Relaxed structures: Cmcm ZrSi(010) on Fm-3m TiN(100)

5 cells of ZrSi(010) on 8 of TiN(100), with [201] along [001]; the film is strained by +0.9% and +0.6% in the plane and −0.1% along its normal. The learned potential PET-MAD placed the film on the substrate, for up to three pairs of terminations. DFT then relaxed up to 6 Å on each side of the interface, with the rest of the substrate held and the rest of the film rigid, and the same atoms of each slab alone.

The interface (48 N, 30 Si, 48 Ti and 30 Zr atoms), relaxed in r2SCAN+rVV10:
156
Lattice="5.9858 5.9858 0 -5.9858 5.9858 0 0 0 40.32" pbc="T T F"
N -2.991 2.993 7.205
N 0.001 2.993 7.205
N -5.984 5.985 7.205
N -2.992 5.985 7.205
N 0.001 5.985 7.205
N 2.994 5.985 7.205
N -2.992 8.978 7.205
N 0.001 8.978 7.205
Ti -1.496 4.487 7.388
Ti 1.496 4.487 7.388
Ti -4.489 7.48 7.388
Ti -1.496 7.48 7.388
Ti 1.496 7.48 7.388
Ti 4.489 7.48 7.388
Ti -1.496 10.473 7.388
Ti 1.496 10.473 7.388
Ti -0.002 2.991 9.389
Ti 2.991 2.991 9.389
N -1.497 4.488 9.369
N 1.496 4.488 9.369
Ti -2.995 5.984 9.389
Ti -0.002 5.984 9.389
Ti 2.991 5.984 9.389
Ti 5.984 5.984 9.389
N -4.49 7.481 9.369
N -1.497 7.481 9.369
N 1.496 7.481 9.369
N 4.489 7.481 9.369
Ti -0.002 8.977 9.389
Ti 2.991 8.977 9.389
N -1.497 10.473 9.369
N 1.496 10.473 9.369
Ti 1.494 1.496 11.469
N -0.001 2.992 11.498
N 2.992 2.992 11.498
Ti -1.499 4.489 11.469
Ti 1.494 4.489 11.469
Ti 4.487 4.489 11.469
N -2.993 5.984 11.498
N -0.001 5.984 11.498
N 2.992 5.984 11.498
N 5.985 5.984 11.498
Ti -1.499 7.482 11.469
Ti 1.494 7.482 11.469
Ti 4.487 7.482 11.469
N -0.001 8.977 11.498
N 2.992 8.977 11.498
Ti 1.494 10.475 11.469
Ti 0.001 0.019 13.606
N 1.495 1.496 13.575
Ti -2.973 3.007 13.624
Ti -0.013 3.013 13.623
N -1.498 4.489 13.623
N 1.498 4.485 13.592
N 4.488 4.489 13.59
Ti -2.983 5.965 13.624
Ti -0.022 5.97 13.624
Ti 2.97 5.985 13.604
N -1.495 7.485 13.595
N 1.495 7.482 13.572
N 4.485 7.477 13.595
Ti -2.997 8.958 13.607
Ti 0.019 8.977 13.604
N 1.492 10.477 13.592
N -0.009 0.01 15.744
Ti 1.495 1.495 15.7
Ti 1.521 4.468 15.732
Ti 4.489 4.489 15.708
N 2.982 5.978 15.742
Ti -1.471 7.509 15.735
Ti 1.495 7.482 15.695
Ti 4.461 7.454 15.734
N -2.987 8.967 15.744
N 0.008 8.985 15.742
Ti 1.469 10.495 15.732
N -2.998 3.009 15.753
N -0.019 2.988 15.756
Ti -1.498 4.489 15.799
N -2.977 5.989 15.756
N 0.002 5.968 15.754
N 1.495 1.496 17.686
N 4.488 4.489 17.723
N 1.495 7.482 17.669
Ti -0.051 0.128 17.882
Ti 0.038 3.015 17.874
N 1.526 4.399 17.866
N -4.521 4.578 17.866
Ti 2.857 5.933 17.884
Ti -3.033 5.963 17.874
Ti -0.026 6.024 17.874
N 4.395 7.448 17.875
N -1.405 7.515 17.875
Ti -2.945 8.85 17.881
Ti 3.017 8.939 17.874
Ti 0.133 9.03 17.884
N -1.498 4.489 18.026
Si 4.489 4.489 19.609
Si 0.307 1.938 20.235
Si 1.06 6.293 20.214
Si -3.302 7.04 20.236
Si 1.933 8.672 20.214
Zr -1.498 4.488 20.42
Zr 2.071 3.84 20.542
Zr -5.066 5.138 20.543
Zr 3.838 6.914 20.511
Zr -0.847 8.049 20.51
Zr 4.489 4.488 22.733
Zr -0.281 2.102 22.814
Zr 0.88 5.706 22.808
Zr -2.712 6.874 22.814
Zr 2.112 9.256 22.808
Si -1.496 4.488 23.32
Si 2.103 3.325 23.356
Si -5.096 5.652 23.356
Si 3.308 6.871 23.351
Si -0.315 8.092 23.35
Si 0.299 3.889 24.934
Si -3.292 5.087 24.934
Si 5.088 6.284 24.934
Si 1.496 7.481 24.934
Si -2.095 8.678 24.934
Zr -2.095 2.692 25.602
Zr 2.694 5.087 25.602
Zr -0.898 6.284 25.602
Zr -4.489 7.481 25.602
Zr 0.3 9.875 25.602
Zr 0.299 3.889 27.682
Zr -3.292 5.086 27.682
Zr 5.088 6.283 27.682
Zr 1.496 7.48 27.682
Zr -2.095 8.678 27.682
Si -2.095 2.692 28.351
Si 2.694 5.086 28.351
Si -0.898 6.283 28.351
Si -4.489 7.48 28.351
Si 0.299 9.874 28.351
Si -0.299 2.095 29.91
Si 4.489 4.489 29.91
Si 0.898 5.686 29.91
Si -2.694 6.883 29.91
Si 2.095 9.278 29.91
Zr 2.096 3.291 30.499
Zr -1.495 4.488 30.499
Zr -5.087 5.685 30.499
Zr 3.293 6.883 30.499
Zr -0.298 8.08 30.499
Zr -0.298 2.092 32.691
Zr 0.899 5.684 32.691
Zr -2.692 6.881 32.691
Zr 2.096 9.275 32.691
Zr -1.495 10.472 32.691
Si 2.096 3.289 33.191
Si -1.495 4.486 33.191
Si -5.087 5.684 33.191
Si 3.293 6.881 33.191
Si -0.298 8.078 33.191

The strained slab of Cmcm ZrSi(010) alone (30 Si and 30 Zr atoms), relaxed in r2SCAN+rVV10:
60
Lattice="5.9858 5.9858 0 -5.9858 5.9858 0 0 0 26.88" pbc="T T F"
Si -0.294 2.089 6.859
Si 0.903 5.681 6.859
Si -2.688 6.878 6.859
Si 2.1 9.272 6.859
Si -1.491 10.469 6.859
Zr 2.1 3.287 7.362
Zr -1.491 4.484 7.362
Zr -5.083 5.681 7.362
Zr 3.298 6.878 7.362
Zr -0.294 8.075 7.362
Zr -0.294 2.091 9.569
Zr 0.903 5.682 9.569
Zr -2.689 6.879 9.569
Zr 2.1 9.274 9.569
Zr -1.492 10.471 9.569
Si 2.1 3.288 10.151
Si -1.492 4.485 10.151
Si -5.083 5.682 10.151
Si 3.297 6.879 10.151
Si -0.294 8.076 10.151
Si 0.304 3.886 11.732
Si -3.288 5.084 11.732
Si 5.092 6.281 11.732
Si 1.501 7.478 11.732
Si -2.091 8.675 11.732
Zr -2.09 2.689 12.4
Zr 2.698 5.084 12.4
Zr -0.893 6.281 12.4
Zr -4.485 7.478 12.4
Zr 0.304 9.872 12.4
Zr 0.304 3.886 14.48
Zr -3.288 5.083 14.48
Zr 5.092 6.28 14.48
Zr 1.501 7.477 14.48
Zr -2.091 8.675 14.48
Si -2.091 2.688 15.149
Si 2.698 5.083 15.149
Si -0.893 6.28 15.149
Si -4.485 7.477 15.149
Si 0.304 9.871 15.149
Si -0.295 2.092 16.708
Si 0.902 5.683 16.708
Si -2.689 6.88 16.708
Si 2.099 9.275 16.708
Si -1.492 10.472 16.708
Zr 2.101 3.288 17.297
Zr -1.491 4.485 17.297
Zr -5.082 5.682 17.297
Zr 3.298 6.88 17.297
Zr -0.294 8.077 17.297
Zr -0.294 2.089 19.489
Zr 0.903 5.681 19.489
Zr -2.688 6.878 19.489
Zr 2.101 9.272 19.489
Zr -1.491 10.469 19.489
Si 2.1 3.286 19.989
Si -1.491 4.483 19.989
Si -5.082 5.681 19.989
Si 3.298 6.878 19.989
Si -0.294 8.075 19.989
